Relaxed structures: Cmc21 K2S3(100) on Fm-3m GeTe(110)

1 cell of K2S3(100) on 3 of GeTe(110), with [001] along [1-1-2]; the film is strained by +4.3% and −0.9% in the plane and −1.2% along its normal. The learned potential PET-MAD placed the film on the substrate, for up to three pairs of terminations. DFT then relaxed up to 6 Å on each side of the interface, with the rest of the substrate held and the rest of the film rigid, and the same atoms of each slab alone.

The interface (33 Ge, 20 K, 30 S and 33 Te atoms), relaxed in r2SCAN+rVV10:
116
Lattice="4.2036 5.9447 0 -8.4071 5.9447 0 0 0 53.76" pbc="T T F"
Te 0.003 2.885 6.764
Te -4.201 8.83 6.764
Te 0.002 8.83 6.764
Ge 0.003 0.172 7.057
Ge -4.2 6.117 7.057
Ge 0.003 6.117 7.057
Ge -2.098 3.04 8.651
Ge 2.106 3.04 8.651
Ge -2.098 8.985 8.651
Te -6.303 5.878 8.894
Te -2.099 5.878 8.894
Te 2.104 5.878 8.894
Te 0 2.919 11.094
Te -4.204 8.864 11.094
Te 0 8.864 11.094
Ge 0.002 0.193 11.177
Ge -4.202 6.138 11.177
Ge 0.002 6.138 11.177
Ge -2.102 2.972 13.13
Ge 2.102 2.972 13.13
Te -6.305 5.945 13.13
Te -2.102 5.945 13.13
Te 2.102 5.945 13.13
Ge -2.102 8.917 13.13
Ge 0 0 15.232
Te -4.204 2.972 15.232
Te 0 2.972 15.232
Ge -4.204 5.945 15.232
Ge 0 5.945 15.232
Te -4.204 8.917 15.232
Ge -2.102 2.972 17.334
Ge 2.102 2.972 17.334
Te -6.305 5.945 17.334
Te -2.102 5.945 17.334
Te 2.102 5.945 17.334
Ge -2.102 8.917 17.334
Ge 0 0 19.435
Te -4.204 2.972 19.435
Te 0 2.972 19.435
Ge -4.204 5.945 19.435
Ge 0 5.945 19.435
Te -4.204 8.917 19.435
Ge -2.102 2.972 21.537
Ge 2.102 2.972 21.537
Te -6.305 5.945 21.537
Te -2.102 5.945 21.537
Te 2.102 5.945 21.537
Ge -2.102 8.917 21.537
Ge -4.154 11.694 23.474
Te -4.201 2.982 23.554
Te 0.01 2.973 23.624
Ge -4.066 5.745 23.552
Ge 0.081 5.743 23.602
Te -4.211 8.938 23.625
Te -2.101 5.946 25.644
Te -6.288 5.964 25.778
Te 2.058 5.96 25.823
Ge -6.248 8.83 25.947
Ge -2.049 8.758 25.864
Ge -2.073 2.876 25.953
Ge -4.139 5.749 27.535
Ge -4.032 11.644 27.75
Te -0.025 2.967 27.85
Ge 0.166 5.692 27.817
Te -4.065 8.908 27.828
Te -4.184 3.041 27.886
S -6.237 6.192 29.533
S 1.957 5.553 29.609
K -3.408 5.576 30.914
K -0.278 1.441 31.097
S 0.721 4.643 31.089
K 0.093 7.681 31.149
K -5.068 8.952 31.091
S -6.521 4.966 31.194
S 1.667 5.237 32.85
S -6.193 6.249 32.822
S -1.998 3.403 32.956
S -2.55 8.095 32.96
S -2.321 2.137 34.608
K 0.809 2.68 34.695
K -4.671 4.187 34.661
K -0.83 5.935 34.678
S -3.581 7.408 34.658
K -4.068 10.569 34.662
S -1.989 3.307 36.313
S -2.552 8.179 36.314
S 1.653 5.21 36.566
S -6.186 6.28 36.569
K -0.464 1.214 38.236
S 0.609 4.512 38.234
S -6.496 5.059 38.236
K -3.342 5.659 38.235
K 0.11 7.668 38.235
K -5.047 8.915 38.236
S 1.652 5.207 39.905
S -6.192 6.279 39.904
S -1.982 3.308 40.16
S -2.55 8.182 40.157
K 0.841 2.673 41.829
K -4.668 4.213 41.784
K -0.813 5.942 41.781
S -3.572 7.477 41.843
K -4.101 10.627 41.831
S -2.303 2.116 41.851
S -1.92 3.332 43.52
S -2.564 8.241 43.519
S 1.654 5.197 43.687
S -6.197 6.287 43.684
K -3.348 5.673 45.173
K 0.126 7.684 45.168
S 0.609 4.684 45.433
S -6.341 5.138 45.433
K -0.202 1.329 45.65
K -5.027 9.201 45.645
S 1.558 5.618 47.005
S -5.775 6.345 47.004

The strained slab of Cmc21 K2S3(100) alone (20 K and 30 S atoms), relaxed in r2SCAN+rVV10:
50
Lattice="4.2036 5.9447 0 -8.4071 5.9447 0 0 0 30.72" pbc="T T F"
S 1.604 5.605 6.605
S -5.754 6.35 6.605
K -0.168 1.33 7.942
K -4.987 9.199 7.94
S 0.651 4.681 8.185
S -6.303 5.142 8.185
K -3.301 5.692 8.404
K 0.175 7.692 8.417
S 1.711 5.21 9.925
S -6.154 6.315 9.927
S -1.882 3.35 10.087
S -2.509 8.247 10.087
S -2.281 2.118 11.747
K 0.873 2.676 11.756
K -4.635 4.215 11.805
K -0.774 5.94 11.809
S -3.532 7.465 11.753
K -4.057 10.622 11.755
S -1.948 3.313 13.436
S -2.511 8.185 13.437
S 1.694 5.216 13.689
S -6.145 6.286 13.692
K -0.423 1.221 15.359
S 0.65 4.519 15.358
S -6.455 5.065 15.359
K -3.301 5.665 15.358
K 0.151 7.675 15.358
K -5.006 8.922 15.359
S 1.693 5.213 17.028
S -6.152 6.285 17.027
S -1.942 3.314 17.283
S -2.51 8.188 17.28
K -4.627 4.22 18.907
K -0.772 5.949 18.905
S -2.262 2.122 18.974
K 0.882 2.679 18.952
S -3.532 7.483 18.966
K -4.061 10.634 18.954
S -1.879 3.338 20.643
S -2.523 8.248 20.642
S 1.695 5.204 20.81
S -6.156 6.293 20.808
K -3.307 5.679 22.296
K 0.166 7.69 22.291
S 0.65 4.69 22.556
S -6.3 5.144 22.556
K -0.161 1.335 22.773
K -4.986 9.208 22.768
S 1.599 5.625 24.128
S -5.734 6.351 24.127
